Relaxed point defects in ZnInTeAs (Pmn21)

Each is one defect in a periodic cell, named by the atoms that it adds and removes. Nearby atoms may have rearranged, and its site needn't be the most stable one. Unless it was free, the lattice is the bulk crystal's, which may come from another functional.

One interstitial As atom (As13In12Te12Zn12, charge -3), loosely relaxed in r2SCAN+rVV10:
49
Lattice="0 8.6028 -6.0858 0 8.6028 6.0858 12.8941 0 0" pbc="T T T"
Te 2.351 9.648 -4.643
Te 10.798 9.806 -4.404
Te 6.457 9.964 -4.117
Zn 2.23 7.542 -3.082
Zn 6.473 7.534 -3.075
Zn 10.778 7.544 -3.059
In 2.096 11.928 -2.921
In 10.517 12.428 -2.616
In 6.608 12.168 -2.424
Te 0.075 7.683 -1.586
As 0.089 2.952 -1.509
Te 4.342 7.514 -1.476
Te 8.614 7.465 -1.504
As 4.371 3.055 -1.375
As 12.828 11.813 -1.392
As 8.618 3.187 -1.339
As 4.21 11.833 -1.334
As 8.64 11.443 -0.97
Zn 4.891 0.948 -0.253
In 0.137 5.181 -0.211
Zn 4.283 9.776 -0.084
Zn 12.794 9.833 -0.012
Zn 0.047 1.156 0.132
In 4.398 5.15 0.226
Zn 8.474 9.424 0.198
In 0.068 13.846 0.241
In 8.758 13.814 0.218
In 4.278 13.909 0.23
Zn 8.61 1.381 0.27
In 8.748 5.244 0.264
As 11.078 5.432 1.391
As 2.107 5.362 1.501
Te 2.095 9.563 1.453
Te 10.719 9.543 1.623
Te 6.295 9.615 1.611
As 6.516 14.127 1.628
As 6.528 5.4 1.729
As 2.184 14.047 1.78
As 10.84 14.064 1.783
Zn 1.824 7.313 2.885
Zn 10.781 7.302 3.01
Zn 6.23 7.396 3.024
In 2.265 11.822 3.174
In 6.483 12.035 3.215
In 10.751 11.904 3.252
As 8.994 6.041 3.886
Te 3.881 7.389 4.431
Te 12.804 7.57 4.671
Te 7.149 8.184 5.286

One interstitial As atom (As13In12Te12Zn12, charge +2, atomic moments summing to 0.6 μB), loosely relaxed in r2SCAN+rVV10:
49
Lattice="0 8.6028 -6.0858 0 8.6028 6.0858 12.8941 0 0" pbc="T T T"
Te 6.492 9.558 -4.405
Te 10.598 9.571 -4.382
Te 2.098 9.579 -4.337
Zn 6.443 7.332 -2.969
Zn 10.681 7.336 -2.965
Zn 2.114 7.364 -2.858
In 6.429 11.906 -2.784
In 10.671 11.924 -2.771
In 2.107 11.958 -2.751
Te 4.297 7.476 -1.447
Te 8.56 7.492 -1.421
Te 12.826 7.48 -1.445
As 4.198 3.117 -1.286
As 8.547 3.055 -1.305
As 12.876 3.144 -1.297
As 4.273 11.698 -1.329
As 8.548 11.688 -1.286
As 12.835 11.704 -1.328
As 2.056 1.696 -1.196
Zn 8.553 1.054 0.03
Zn 4.319 9.688 -0.014
Zn 12.806 9.694 -0.013
Zn 8.559 9.691 0.052
Zn 4.39 1.062 0.223
Zn 12.681 1.09 0.234
In 8.556 5.181 0.223
In 4.324 13.826 0.167
In 12.784 13.824 0.179
In 4.224 5.244 0.313
In 0 5.254 0.323
In 8.546 13.775 0.263
Te 2.115 9.542 1.438
As 2.108 14.234 1.541
Te 6.41 9.521 1.579
Te 10.71 9.522 1.574
As 6.42 5.368 1.716
As 10.696 5.373 1.716
As 6.392 13.966 1.744
As 10.704 13.979 1.735
As 2.114 5.466 1.806
In 2.129 12.043 2.808
Zn 6.442 7.356 3.091
Zn 10.675 7.362 3.088
Zn 2.105 7.486 3.154
In 6.43 11.806 3.214
In 10.648 11.813 3.195
Te 4.3 7.57 4.641
Te 8.562 7.473 4.653
Te 12.804 7.58 4.658

One interstitial In atom (As12In13Te12Zn12, charge +3), relaxed in r2SCAN+rVV10:
49
Lattice="0 8.6028 -6.0858 0 8.6028 6.0858 12.8941 0 0" pbc="T T T"
Te 2.145 9.591 -4.491
Te 6.399 9.559 -4.51
Te 10.776 9.567 -4.515
Zn 2.151 7.43 -2.978
Zn 6.424 7.399 -2.975
Zn 10.771 7.406 -2.983
In 6.265 11.782 -2.823
In 10.92 11.789 -2.827
In 2.147 11.879 -2.841
Te 8.599 7.637 -1.5
As 8.592 3.113 -1.411
Te 0 7.562 -1.445
Te 4.299 7.566 -1.441
As 8.59 11.754 -1.357
As 0.016 3.105 -1.318
As 4.275 3.106 -1.324
As 0.068 11.721 -1.272
As 4.223 11.72 -1.268
Zn 0.035 1.125 0.039
Zn 4.253 1.126 0.034
In 8.595 5.268 0.015
In 0.158 5.239 0.137
In 4.138 5.238 0.133
Zn 0.033 9.715 0.064
Zn 4.262 9.717 0.07
Zn 8.603 9.677 0.146
Zn 8.584 1.407 0.249
In 0.04 13.855 0.224
In 4.258 13.857 0.223
In 8.596 13.823 0.428
Te 2.147 9.614 1.613
Te 6.429 9.651 1.571
Te 10.769 9.653 1.578
As 6.427 5.406 1.672
As 10.763 5.416 1.667
As 6.382 14.033 1.734
As 10.811 14.034 1.735
As 2.148 14.058 1.736
As 2.15 5.447 1.791
Zn 2.152 7.469 3.11
Zn 6.368 7.498 3.066
Zn 10.832 7.499 3.068
In 8.594 5.359 3.226
In 2.143 11.933 3.243
In 6.393 11.933 3.272
In 10.793 11.937 3.279
Te 0.018 7.549 4.639
Te 4.288 7.55 4.635
Te 8.602 7.693 4.737

Te in place of one In atom (As12In11Te13Zn12, charge +1), relaxed in r2SCAN+rVV10:
48
Lattice="0 8.6028 -6.0858 0 8.6028 6.0858 12.8941 0 0" pbc="T T T"
Te 2.207 9.628 -4.523
Te 6.442 9.609 -4.488
Te 10.674 9.636 -4.53
Zn 6.442 7.433 -2.967
Zn 2.192 7.46 -3.003
Zn 10.676 7.463 -3.024
In 6.445 11.916 -2.814
In 2.161 11.811 -2.723
In 10.742 11.823 -2.734
Te 12.874 7.91 -1.705
Te 4.291 7.581 -1.419
Te 8.59 7.583 -1.421
As 4.318 3.144 -1.335
As 8.558 3.147 -1.343
As 12.885 3.081 -1.265
As 4.327 11.725 -1.283
As 8.573 11.727 -1.296
As 0.002 11.809 -1.274
Zn 4.332 1.153 0.017
Zn 8.548 1.158 0.01
Zn 4.308 9.752 0.107
Zn 8.591 9.758 0.102
Zn 12.887 9.822 0.079
Zn 12.89 1.103 0.156
In 4.331 5.244 0.203
In 8.562 5.243 0.2
In 8.599 13.841 0.237
In 4.287 13.852 0.237
Te 0.014 5.334 0.26
In 0 13.906 0.264
Te 2.125 9.64 1.625
Te 6.451 9.62 1.633
Te 10.762 9.647 1.633
As 6.447 5.442 1.743
As 2.149 14.064 1.738
As 6.442 14.083 1.698
As 10.738 14.063 1.73
As 2.227 5.352 1.84
As 10.679 5.366 1.823
Zn 2.126 7.449 3.104
Zn 6.451 7.429 3.119
Zn 10.769 7.452 3.104
In 6.435 11.977 3.226
In 2.165 11.97 3.296
In 10.713 11.981 3.298
Te 4.283 7.548 4.623
Te 8.612 7.542 4.631
Te 0 7.588 4.649

As in place of one Zn atom (As13In12Te12Zn11, charge +3), relaxed in r2SCAN+rVV10:
48
Lattice="0 8.6028 -6.0858 0 8.6028 6.0858 12.8941 0 0" pbc="T T T"
Te 2.155 9.646 -4.466
Te 10.719 9.632 -4.462
Te 6.441 9.628 -4.45
Zn 6.453 7.424 -2.99
Zn 2.117 7.359 -2.948
Zn 10.778 7.355 -2.949
In 6.446 11.99 -2.857
In 10.724 12.042 -2.742
In 2.163 12.053 -2.738
Te 4.288 7.611 -1.483
Te 8.607 7.615 -1.475
Te 0 7.554 -1.416
As 0.005 3.19 -1.326
As 4.335 3.172 -1.27
As 8.565 3.173 -1.271
As 4.33 11.728 -1.337
As 8.563 11.725 -1.333
As 12.891 11.744 -1.331
Zn 4.361 1.145 0.001
Zn 8.512 1.146 -0.004
As 12.887 1.164 0.058
Zn 4.327 9.759 0.056
Zn 8.561 9.763 0.068
Zn 12.883 9.768 0.075
In 4.322 5.316 0.222
In 8.591 5.316 0.224
In 4.313 13.814 0.239
In 8.569 13.814 0.237
In 12.891 13.745 0.345
In 0.006 5.307 0.355
Te 2.156 9.644 1.572
Te 6.442 9.633 1.62
Te 10.732 9.633 1.585
As 2.179 5.492 1.746
As 6.454 5.507 1.71
As 2.16 14.011 1.749
As 6.443 14.046 1.729
As 10.724 14.01 1.743
As 10.729 5.486 1.751
Zn 2.251 7.511 3.077
Zn 6.448 7.461 3.114
Zn 10.66 7.497 3.097
In 2.271 11.884 3.271
In 6.449 11.947 3.27
In 10.632 11.884 3.27
Te 0.011 7.548 4.636
Te 8.587 7.549 4.674
Te 4.31 7.551 4.673

Zn in place of one Te atom (As12In12Te11Zn13, charge +4), loosely relaxed in r2SCAN+rVV10:
48
Lattice="0 8.6028 -6.0858 0 8.6028 6.0858 12.8941 0 0" pbc="T T T"
Te 2.179 9.616 -4.494
Te 10.706 9.614 -4.49
Te 6.444 9.635 -4.443
Zn 2.176 7.479 -2.931
Zn 6.45 7.479 -2.906
Zn 10.726 7.477 -2.927
In 2.346 11.831 -2.762
In 10.542 11.827 -2.756
In 6.443 11.952 -2.839
Te 0.005 7.706 -1.477
As 0.003 3.193 -1.4
Te 4.287 7.623 -1.388
Te 8.612 7.622 -1.386
As 12.891 11.841 -1.371
As 4.346 3.191 -1.266
As 8.557 3.193 -1.27
As 4.393 11.762 -1.235
As 8.491 11.761 -1.233
In 12.889 5.359 0.029
Zn 4.339 1.218 0.083
Zn 8.548 1.222 0.083
Zn 0.005 9.757 0.124
Zn 4.331 9.773 0.119
Zn 8.557 9.773 0.12
In 4.429 5.308 0.219
In 8.468 5.307 0.216
In 4.348 13.89 0.247
In 8.552 13.889 0.249
Zn 12.886 1.652 0.387
In 0.001 13.59 0.591
Te 2.142 9.749 1.619
Te 10.753 9.746 1.613
As 2.083 5.425 1.74
As 10.809 5.424 1.748
Te 6.446 9.679 1.677
As 6.45 5.545 1.844
As 2.219 14.12 1.755
As 6.449 14.139 1.762
As 10.68 14.121 1.758
Zn 2.579 7.509 2.807
Zn 10.329 7.514 2.819
Zn 12.893 5.089 3.079
Zn 6.458 7.546 3.199
In 2.239 12.029 3.344
In 6.449 12.023 3.267
In 10.666 12.024 3.339
Te 4.294 7.624 4.704
Te 8.615 7.623 4.712

Zn in place of one Te atom (As12In12Te11Zn13, charge -2), relaxed in r2SCAN+rVV10:
48
Lattice="0 8.6028 -6.0858 0 8.6028 6.0858 12.8941 0 0" pbc="T T T"
Te 2.047 9.597 -4.602
Te 10.791 9.588 -4.585
Te 6.43 9.658 -4.444
Zn 2.12 7.383 -3.097
Zn 10.769 7.37 -3.081
Zn 6.442 7.415 -2.974
In 2.113 11.875 -2.87
In 10.791 11.871 -2.867
In 6.459 11.959 -2.748
Te 8.639 7.549 -1.462
Te 0 7.562 -1.465
Te 4.252 7.558 -1.47
As 4.237 3.143 -1.345
As 8.635 3.158 -1.315
As 12.884 3.327 -1.328
As 0.006 11.577 -1.335
As 4.267 11.748 -1.334
As 8.646 11.743 -1.317
Zn 12.834 1.168 -0.34
In 12.848 14.005 -0.336
Zn 4.268 1.168 0.071
Zn 8.577 1.172 0.079
Zn 12.892 9.676 0.147
Zn 4.247 9.768 0.057
Zn 8.684 9.753 0.068
In 4.24 5.231 0.248
In 8.683 5.249 0.283
In 0.007 5.345 0.338
In 4.256 13.839 0.271
In 8.616 13.833 0.292
Te 6.463 9.636 1.565
As 1.997 14.037 1.555
As 10.868 14.013 1.588
As 6.455 5.407 1.681
Te 2.165 9.55 1.682
Te 10.756 9.519 1.726
As 2.167 5.534 1.842
As 6.43 14.006 1.752
As 10.765 5.551 1.879
Zn 6.47 7.414 3.009
In 2.097 11.988 3.185
In 10.764 11.971 3.21
In 6.441 11.923 3.337
Zn 2.165 7.414 3.501
Zn 10.808 7.408 3.619
Zn 0.086 7.692 4.595
Te 4.463 7.558 4.697
Te 8.464 7.561 4.715

Zn in place of one Te atom (As12In12Te11Zn13, charge -4), loosely relaxed in r2SCAN+rVV10:
48
Lattice="0 8.6028 -6.0858 0 8.6028 6.0858 12.8941 0 0" pbc="T T T"
Te 6.443 9.629 -4.441
Te 10.679 9.629 -4.351
Te 2.213 9.595 -4.342
Zn 2.149 7.272 -2.972
Zn 10.753 7.322 -2.968
Zn 6.451 7.386 -2.95
In 2.065 11.968 -2.751
In 6.452 11.986 -2.755
In 10.853 11.992 -2.754
Te 4.308 7.515 -1.403
Te 8.591 7.541 -1.4
Te 0.007 7.656 -1.405
As 4.249 3.107 -1.326
As 8.625 3.118 -1.339
As 4.29 11.813 -1.301
As 8.621 11.831 -1.309
As 12.878 2.673 -1.245
As 0.014 12.071 -1.145
In 12.864 14.95 -0.544
In 12.891 5.089 0.007
Zn 4.271 9.792 0.021
Zn 8.626 9.823 0.03
Zn 0.002 9.928 0.013
Zn 4.266 1.109 0.059
Zn 8.618 1.132 0.059
Zn -0.001 0.541 0.334
In 4.253 5.183 0.293
In 8.639 5.194 0.278
In 4.19 13.855 0.383
In 8.707 13.874 0.377
Te 2.184 9.55 1.567
Te 6.446 9.601 1.594
Te 10.715 9.566 1.571
As 1.897 13.985 1.637
As 10.993 14.023 1.648
As 2.076 5.423 1.697
As 6.451 5.448 1.718
As 10.812 5.444 1.686
As 6.45 14.01 1.75
Zn 6.456 7.409 3.18
In 2.039 11.888 3.246
In 10.839 11.909 3.24
Zn 1.88 7.265 3.322
Zn 11.038 7.271 3.327
In 6.434 11.903 3.319
Zn 0.023 8.559 4.106
Te 4.275 7.507 4.658
Te 8.631 7.536 4.661

Zn in place of one Te atom (As12In12Te11Zn13, charge +3, atomic moments summing to 0.5 μB), relaxed in r2SCAN+rVV10:
48
Lattice="0 8.6028 -6.0858 0 8.6028 6.0858 12.8941 0 0" pbc="T T T"
Te 2.183 9.602 -4.493
Te 6.447 9.648 -4.462
Te 10.707 9.6 -4.489
Zn 2.169 7.434 -2.962
Zn 10.737 7.432 -2.957
Zn 6.45 7.483 -2.924
In 2.251 11.839 -2.761
In 10.628 11.837 -2.757
In 6.44 11.947 -2.814
Te 0.007 7.648 -1.473
As 0.001 3.197 -1.383
Te 4.282 7.608 -1.403
Te 8.62 7.606 -1.401
As 12.886 11.729 -1.361
As 4.306 3.207 -1.284
As 8.597 3.21 -1.283
As 4.347 11.754 -1.261
As 8.531 11.753 -1.259
Zn 4.331 1.224 0.064
Zn 8.561 1.224 0.063
In 0.001 5.331 0.112
Zn 0.009 9.737 0.114
Zn 4.322 9.77 0.108
Zn 8.568 9.769 0.11
In 4.371 5.306 0.254
In 8.535 5.308 0.255
In 0.002 13.808 0.287
In 4.341 13.865 0.257
In 8.561 13.871 0.251
Zn 12.89 1.612 0.374
Te 2.138 9.705 1.636
Te 10.763 9.702 1.628
Te 6.446 9.682 1.667
As 2.164 14.103 1.685
As 10.734 14.106 1.684
As 2.069 5.407 1.775
As 10.835 5.403 1.785
As 6.451 5.513 1.815
As 6.452 14.12 1.763
Zn 2.523 7.481 2.878
Zn 10.373 7.484 2.876
Zn 6.442 7.518 3.155
In 2.194 12.031 3.296
In 6.45 12.017 3.299
In 10.705 12.029 3.289
Zn 0.007 5.594 3.506
Te 4.306 7.606 4.712
Te 8.585 7.611 4.704

Zn in place of one Te atom (As12In12Te11Zn13, charge -3, atomic moments summing to 0.5 μB), loosely relaxed in r2SCAN+rVV10:
48
Lattice="0 8.6028 -6.0858 0 8.6028 6.0858 12.8941 0 0" pbc="T T T"
Te 6.442 9.632 -4.473
Te 2.142 9.605 -4.435
Te 10.666 9.66 -4.353
Zn 2.185 7.396 -2.95
Zn 6.463 7.435 -2.963
Zn 10.745 7.374 -2.972
In 2.095 11.93 -2.788
In 6.438 11.986 -2.791
In 10.824 12.007 -2.739
Te 8.595 7.544 -1.401
Te 0.014 7.613 -1.42
Te 4.331 7.578 -1.393
As 4.296 3.081 -1.327
As 8.622 3.112 -1.346
As 4.291 11.796 -1.307
As 8.593 11.835 -1.317
As 12.871 2.954 -1.242
As 0.032 11.912 -1.2
In 0.204 14.486 -0.058
Zn 8.622 1.118 0.045
Zn 8.582 9.812 -0.001
Zn 0.026 9.856 0.042
Zn 12.783 0.778 0.15
Zn 4.259 1.088 0.069
In 12.886 5.178 0.13
Zn 4.267 9.812 0.079
In 4.299 5.194 0.223
In 8.606 5.186 0.255
In 4.272 13.88 0.309
In 8.688 13.897 0.322
Te 10.703 9.689 1.516
Te 2.157 9.58 1.603
Te 6.451 9.614 1.606
As 2.141 5.369 1.653
As 10.762 5.449 1.693
As 6.441 5.476 1.721
As 6.473 14.049 1.74
As 10.908 14.05 1.684
As 2.129 14.003 1.791
Zn 10.981 7.478 3.022
Zn 1.758 7.224 3.174
Zn 6.433 7.432 3.204
In 2.083 11.877 3.299
In 6.451 11.924 3.289
In 10.82 11.964 3.256
Zn 12.802 7.881 4.445
Te 4.202 7.522 4.617
Te 8.669 7.555 4.615

Zn in place of one As atom (As11In12Te12Zn13, charge +3), relaxed in r2SCAN+rVV10:
48
Lattice="0 8.6028 -6.0858 0 8.6028 6.0858 12.8941 0 0" pbc="T T T"
Te 2.169 9.604 -4.508
Te 6.459 9.614 -4.453
Te 10.761 9.591 -4.487
Zn 2.233 7.427 -2.974
Zn 6.434 7.42 -2.982
Zn 10.641 7.41 -2.954
In 2.345 11.962 -2.916
In 10.53 11.968 -2.941
In 6.434 11.939 -2.835
Zn 0.024 10.499 -2.248
Te 12.886 7.532 -1.507
Te 4.315 7.555 -1.416
Te 8.552 7.552 -1.415
As 8.579 3.149 -1.314
As 4.312 3.151 -1.314
As 12.892 3.151 -1.334
As 4.314 11.722 -1.27
As 8.568 11.734 -1.285
Zn 0.016 1.186 0.038
Zn 4.393 1.168 0.033
Zn 8.542 1.176 0.047
Zn 8.561 9.725 0.047
Zn 4.34 9.714 0.065
In 4.33 5.238 0.241
In 8.557 5.235 0.242
In 4.35 13.892 0.175
In 8.535 13.897 0.175
In 0.014 5.178 0.276
Zn 0.002 9.447 0.264
In 12.891 14.326 0.578
Te 6.455 9.639 1.608
Te 2.184 9.664 1.591
Te 10.711 9.662 1.586
As 2.148 5.494 1.728
As 10.759 5.5 1.71
As 2.251 14.026 1.742
As 10.635 14.024 1.742
As 6.442 14.057 1.717
As 6.445 5.465 1.754
Zn 2.186 7.47 3.112
Zn 6.458 7.465 3.101
Zn 10.716 7.466 3.107
In 2.16 11.939 3.319
In 10.728 11.936 3.319
In 6.444 11.95 3.26
Te 0.004 7.609 4.596
Te 4.313 7.597 4.628
Te 8.601 7.606 4.637

Zn in place of one As atom (As11In12Te12Zn13, charge -3), relaxed in r2SCAN+rVV10:
48
Lattice="0 8.6028 -6.0858 0 8.6028 6.0858 12.8941 0 0" pbc="T T T"
Te 2.18 9.639 -4.523
Te 10.715 9.636 -4.531
Te 6.446 9.691 -4.497
Zn 2.167 7.486 -2.966
Zn 6.467 7.484 -3.028
Zn 10.755 7.482 -2.973
In 1.906 12.004 -2.755
In 6.445 11.974 -2.694
In 10.991 11.981 -2.746
Te 0.01 7.617 -1.407
Te 4.341 7.622 -1.442
Te 8.583 7.624 -1.438
As 4.223 11.79 -1.378
As 8.668 11.799 -1.376
As 0 3.127 -1.309
As 4.294 3.157 -1.314
As 8.602 3.161 -1.317
Zn 0.008 11.486 -1.238
Zn 0.002 1.118 0.043
Zn 4.289 1.135 0.028
Zn 8.599 1.139 0.026
Zn 4.265 9.843 0.043
Zn 8.606 9.851 0.044
In 0.018 13.603 0.099
In 4.299 5.282 0.225
In 8.606 5.282 0.23
In 12.891 5.291 0.178
Zn 12.875 9.749 0.242
In 4.259 13.803 0.29
In 8.644 13.808 0.293
Te 6.436 9.66 1.603
As 6.449 5.422 1.712
As 2.16 5.46 1.666
As 10.738 5.452 1.682
Te 2.207 9.59 1.706
Te 10.667 9.588 1.71
As 6.452 14.06 1.731
As 10.803 14.107 1.743
As 2.109 14.106 1.758
Zn 2.14 7.38 3.135
Zn 6.439 7.418 3.069
Zn 10.744 7.379 3.139
In 2.137 11.984 3.272
In 6.446 11.969 3.302
In 10.759 11.991 3.265
Te 4.324 7.518 4.659
Te 8.56 7.52 4.658
Te 12.891 7.551 4.664

Zn in place of one As atom (As11In12Te12Zn13, charge +2, atomic moments summing to 0.5 μB), loosely relaxed in r2SCAN+rVV10:
48
Lattice="0 8.6028 -6.0858 0 8.6028 6.0858 12.8941 0 0" pbc="T T T"
Te 2.181 9.559 -4.542
Te 6.458 9.62 -4.47
Te 10.79 9.69 -4.421
Zn 2.174 7.397 -3.024
Zn 6.416 7.438 -2.972
Zn 10.7 7.501 -2.938
In 2.298 11.81 -2.883
In 6.448 11.949 -2.851
In 10.541 12.051 -2.874
Te 0.015 7.532 -1.48
Te 4.272 7.531 -1.433
Te 8.563 7.566 -1.428
As 0.002 3.143 -1.327
As 8.589 3.131 -1.308
As 4.306 3.152 -1.318
Zn 0.097 11.721 -1.252
As 4.348 11.719 -1.286
As 8.552 11.78 -1.258
Zn 4.348 1.156 0.026
Zn 4.35 9.712 0.042
Zn 8.566 9.744 0.037
Zn 0.008 1.181 0.063
Zn 8.611 1.174 0.1
In 8.567 5.237 0.226
In 4.291 13.861 0.21
In 8.536 13.922 0.243
In 0.038 5.209 0.25
In 4.301 5.227 0.262
Zn 0.056 9.42 0.261
In 12.755 13.987 0.307
Te 2.218 9.643 1.62
Te 6.465 9.633 1.614
Te 10.737 9.722 1.563
As 6.452 5.473 1.737
As 10.769 5.53 1.699
As 2.118 14.007 1.664
As 6.403 14.068 1.729
As 2.142 5.416 1.784
As 10.638 14.109 1.785
Zn 2.176 7.416 3.133
Zn 6.479 7.457 3.111
Zn 10.754 7.502 3.091
In 2.154 11.974 3.301
In 6.447 11.958 3.273
In 10.737 11.997 3.32
Te 4.331 7.57 4.634
Te 8.63 7.616 4.646
Te 12.892 7.605 4.624

Zn in place of one As atom (As11In12Te12Zn13, charge -2, atomic moments summing to 0.5 μB), relaxed in r2SCAN+rVV10:
48
Lattice="0 8.6028 -6.0858 0 8.6028 6.0858 12.8941 0 0" pbc="T T T"
Te 2.177 9.583 -4.581
Te 6.438 9.675 -4.486
Te 10.708 9.654 -4.544
Zn 2.175 7.481 -2.965
Zn 6.439 7.478 -3.006
Zn 10.731 7.54 -2.956
In 1.999 11.807 -2.752
In 10.911 11.992 -2.789
In 6.45 11.981 -2.737
Te 4.319 7.604 -1.415
Te 8.565 7.635 -1.432
Te 0.015 7.655 -1.414
As 4.273 11.762 -1.355
As 8.642 11.808 -1.374
As 12.89 3.14 -1.307
As 4.308 3.156 -1.309
As 8.58 3.152 -1.316
Zn 12.872 11.624 -1.293
Zn 4.321 1.126 0.009
Zn 8.575 1.135 0.029
Zn 12.87 1.091 0
Zn 8.603 9.856 0.036
Zn 4.329 9.819 0.064
In 0.002 5.287 0.217
In 8.585 5.282 0.208
Zn 0.088 9.771 0.239
In 4.27 5.261 0.253
In 12.853 13.592 0.277
In 4.255 13.814 0.265
In 8.631 13.839 0.268
Te 6.476 9.658 1.624
Te 10.731 9.662 1.643
As 2.14 5.371 1.739
As 6.441 5.434 1.702
As 10.715 5.475 1.664
Te 2.241 9.602 1.711
As 6.439 14.082 1.711
As 2.129 14.092 1.771
As 10.74 14.137 1.801
Zn 2.125 7.35 3.125
Zn 6.457 7.416 3.071
Zn 10.768 7.425 3.087
In 2.15 11.986 3.3
In 6.443 11.992 3.281
In 10.739 12.002 3.296
Te 4.323 7.518 4.632
Te 8.59 7.545 4.628
Te 12.88 7.469 4.667

In in place of one Te atom (As12In13Te11Zn12, charge +1), relaxed in r2SCAN+rVV10:
48
Lattice="0 8.6028 -6.0858 0 8.6028 6.0858 12.8941 0 0" pbc="T T T"
Te 2.099 9.594 -4.547
Te 6.438 9.62 -4.455
Te 10.741 9.622 -4.498
Zn 2.168 7.402 -3.021
Zn 10.742 7.39 -3.019
Zn 6.449 7.422 -2.947
In 2.145 11.85 -2.78
In 6.449 11.924 -2.773
In 10.759 11.886 -2.749
Te 0.008 7.599 -1.486
Te 4.28 7.559 -1.428
Te 8.624 7.55 -1.433
As 4.31 3.144 -1.306
As 8.6 3.155 -1.306
As 0.004 3.351 -1.334
As 0.013 11.62 -1.302
As 4.297 11.711 -1.298
As 8.597 11.737 -1.292
Zn 12.84 1.44 0.022
In 0.036 13.855 0.005
Zn 4.292 1.182 0.087
Zn 8.576 1.197 0.089
Zn 4.293 9.731 0.09
Zn 8.576 9.739 0.059
Zn 12.892 9.676 0.083
In 4.327 5.241 0.247
In 0.01 5.396 0.241
In 8.592 5.247 0.255
In 4.296 13.795 0.282
In 8.621 13.808 0.302
Te 6.448 9.621 1.632
Te 10.752 9.672 1.634
As 2.148 5.368 1.746
Te 2.122 9.656 1.662
As 2.109 14.036 1.669
As 6.451 14.05 1.743
As 10.829 14.035 1.66
As 6.457 5.438 1.762
As 10.769 5.391 1.758
Zn 2.605 7.406 2.84
Zn 10.339 7.442 2.852
Zn 6.464 7.434 3.114
In 2.171 12.016 3.305
In 6.453 11.952 3.296
In 10.736 12.021 3.301
Te 4.344 7.555 4.723
Te 8.59 7.567 4.73
In 12.748 7.764 4.861

In in place of one Te atom (As12In13Te11Zn12, charge +3), relaxed in r2SCAN+rVV10:
48
Lattice="0 8.6028 -6.0858 0 8.6028 6.0858 12.8941 0 0" pbc="T T T"
Te 6.449 9.598 -4.454
Te 2.191 9.593 -4.449
Te 10.703 9.593 -4.446
Zn 6.453 7.423 -2.956
Zn 2.152 7.416 -2.932
Zn 10.758 7.414 -2.932
In 6.439 11.906 -2.808
In 2.2 11.907 -2.749
In 10.681 11.902 -2.737
As 0.01 3.145 -1.381
Te 0.007 7.539 -1.431
Te 4.301 7.536 -1.425
Te 8.602 7.527 -1.426
As 12.891 11.711 -1.352
As 4.363 3.127 -1.287
As 8.549 3.124 -1.298
As 4.321 11.702 -1.283
As 8.556 11.698 -1.279
Zn 4.384 9.701 0.045
Zn 8.488 9.692 0.038
Zn 12.892 9.722 0.02
Zn 4.329 1.167 0.087
Zn 8.566 1.173 0.087
In 4.356 5.232 0.242
In 8.55 5.222 0.239
In 4.339 13.796 0.244
In 8.566 13.796 0.241
In 12.886 5.276 0.252
Zn 0.001 1.599 0.452
In 0.009 13.501 0.488
Te 2.138 9.663 1.619
Te 10.74 9.656 1.605
As 2.16 5.342 1.701
As 10.732 5.341 1.718
Te 6.441 9.581 1.663
As 2.191 14.074 1.722
As 6.452 14.059 1.739
As 10.716 14.076 1.716
As 6.452 5.433 1.775
Zn 2.596 7.371 2.818
Zn 10.301 7.376 2.823
Zn 6.453 7.403 3.153
In 6.452 11.942 3.245
In 2.257 12.005 3.333
In 10.657 12.004 3.322
In 12.873 8.689 3.879
Te 4.311 7.555 4.716
Te 8.592 7.56 4.718

In in place of one Te atom (As12In13Te11Zn12, charge -3), relaxed in r2SCAN+rVV10:
48
Lattice="0 8.6028 -6.0858 0 8.6028 6.0858 12.8941 0 0" pbc="T T T"
Te 6.449 9.628 -4.438
Te 2.181 9.668 -4.406
Te 10.729 9.669 -4.42
Zn 2.17 7.401 -3.007
Zn 10.731 7.413 -3.007
Zn 6.449 7.416 -2.938
In 2.112 11.993 -2.763
In 6.454 12.012 -2.813
In 10.795 11.991 -2.776
Te 0.003 7.606 -1.453
Te 4.296 7.55 -1.413
Te 8.602 7.557 -1.416
As 4.298 3.075 -1.339
As 8.576 3.069 -1.346
As 4.317 11.83 -1.32
As 8.592 11.831 -1.322
As 12.886 3.066 -1.235
As 0.004 11.809 -1.229
Zn 4.303 9.821 0.004
Zn 8.596 9.826 0.008
In 12.885 14.199 0.037
Zn 0.022 1.002 0.107
Zn 4.292 1.107 0.075
Zn 8.607 1.111 0.081
Zn 12.89 9.785 0.056
In 4.266 5.171 0.227
In 8.613 5.17 0.211
In 12.892 5.253 0.189
In 4.253 13.884 0.315
In 8.646 13.889 0.313
Te 2.201 9.631 1.549
Te 6.448 9.595 1.573
Te 10.694 9.63 1.554
As 2.154 5.46 1.706
As 6.446 5.467 1.669
As 10.724 5.462 1.689
As 2.083 13.993 1.756
As 6.45 14.044 1.753
As 10.812 13.995 1.768
Zn 2.055 7.43 3.14
Zn 10.853 7.414 3.139
Zn 6.455 7.403 3.153
In 2.098 11.893 3.298
In 6.436 11.896 3.257
In 10.777 11.889 3.301
In 0.003 7.774 4.507
Te 4.301 7.539 4.64
Te 8.605 7.549 4.643
